Relaxed point defects in Ti8W11TaN20 (Pm)

Each is one defect in a periodic cell, named by the atoms that it adds and removes. Nearby atoms may have rearranged, and its site needn't be the most stable one. Unless it was free, the lattice is the bulk crystal's, which may come from another functional.

One N vacancy (N59Ta3Ti24W33), relaxed in r2SCAN:
119
Lattice="-7.4817 2.8572 0.0021 0 8.5716 0 8.9766 17.1433 -18.5248" pbc="T T T"
N 5.725 17.146 -16.978
N 1.986 18.571 -16.978
N 5.725 19.998 -16.978
N 1.985 21.429 -16.981
N 5.727 22.858 -16.98
N 1.986 24.287 -16.978
W 7.295 18.572 -16.664
W 3.555 20 -16.664
W 7.299 21.428 -16.664
W 3.556 22.858 -16.664
W 7.298 24.287 -16.664
W 3.555 25.715 -16.664
N 4.046 15.716 -15.157
N 0.305 17.143 -15.155
N 4.046 18.572 -15.157
N 0.306 20.001 -15.155
N 4.046 21.428 -15.157
N 0.306 22.857 -15.155
Ti 5.672 17.144 -14.848
Ti 1.93 18.571 -14.847
Ti 5.671 20 -14.848
Ti 1.93 21.429 -14.848
Ti 5.672 22.858 -14.849
Ti 1.931 24.287 -14.848
N 6.168 12.858 -13.288
N 2.426 14.286 -13.287
N 6.167 15.715 -13.287
N 2.426 17.143 -13.286
N 6.167 18.572 -13.287
N 2.426 20.001 -13.287
W 3.993 15.715 -12.977
W 0.253 17.144 -12.976
W 3.993 18.572 -12.977
W 0.253 20 -12.976
W 3.994 21.429 -12.978
W 0.253 22.858 -12.977
N 4.486 11.429 -11.47
N 0.746 12.857 -11.466
N 4.486 14.286 -11.467
N 0.746 15.715 -11.466
N 4.486 17.144 -11.467
N 0.745 18.572 -11.464
Ti 2.369 14.286 -11.165
Ti -1.37 15.715 -11.165
Ti 2.369 17.143 -11.164
Ti -1.371 18.572 -11.163
Ti 2.368 20.001 -11.165
Ti -1.37 21.429 -11.165
N 2.864 10 -9.596
N -0.871 11.429 -9.595
N 2.864 12.859 -9.597
N -0.868 14.286 -9.6
N 2.867 15.715 -9.596
N -0.87 17.143 -9.595
W 4.435 11.429 -9.303
W 0.694 12.859 -9.289
W 4.433 14.285 -9.294
W 0.694 15.714 -9.289
W 4.433 17.145 -9.293
W 0.693 18.572 -9.287
N 1.188 8.571 -7.762
N -2.55 10.001 -7.772
N 1.187 11.43 -7.761
N -2.555 12.868 -7.795
N 1.186 14.286 -7.762
N -2.555 15.704 -7.796
Ti 2.814 10.003 -7.483
Ti -0.934 11.431 -7.484
Ti 2.814 12.856 -7.484
Ti -0.94 14.285 -7.483
Ti 2.809 15.714 -7.485
Ti -0.936 17.143 -7.486
N -0.428 7.14 -5.893
N -4.182 8.581 -5.915
N -0.421 10.003 -5.893
N -4.182 11.421 -5.911
N -0.426 12.858 -5.894
N -4.161 14.287 -5.915
W 1.138 8.57 -5.611
W -2.586 10.001 -5.628
W 1.151 11.43 -5.61
W -2.579 12.855 -5.619
W 1.134 14.287 -5.614
W -2.58 15.718 -5.621
N 1.674 4.29 -4.064
N 1.669 7.137 -4.05
N -2.048 8.565 -4.063
N 1.659 10.004 -4.071
N -2.049 11.435 -4.061
W -0.515 7.105 -3.762
W -0.508 12.892 -3.761
Ta -4.194 8.566 -3.747
W -0.459 10.002 -3.745
Ta -4.197 11.434 -3.744
Ta -4.116 14.288 -3.744
N 0.035 2.851 -2.167
N 0.018 5.713 -2.197
N 0.034 8.579 -2.167
N -3.685 10.001 -2.155
N -3.688 4.283 -2.145
N -3.686 7.146 -2.143
W -2.098 2.868 -1.83
W -5.852 4.289 -1.825
W -2.103 5.714 -1.809
W -5.854 7.141 -1.834
W -2.099 8.561 -1.831
W -5.857 9.998 -1.833
N -1.631 1.429 -0.332
N -5.37 2.853 -0.33
N -1.615 4.26 -0.312
N -5.368 5.715 -0.331
N -1.616 7.169 -0.312
N -5.372 8.573 -0.331
Ti -0.003 2.854 -0.004
Ti -3.746 4.28 0.001
Ti -0.004 5.714 -0.006
Ti -3.747 7.148 0
Ti -0.004 8.575 -0.005
Ti -3.744 10 -0.005
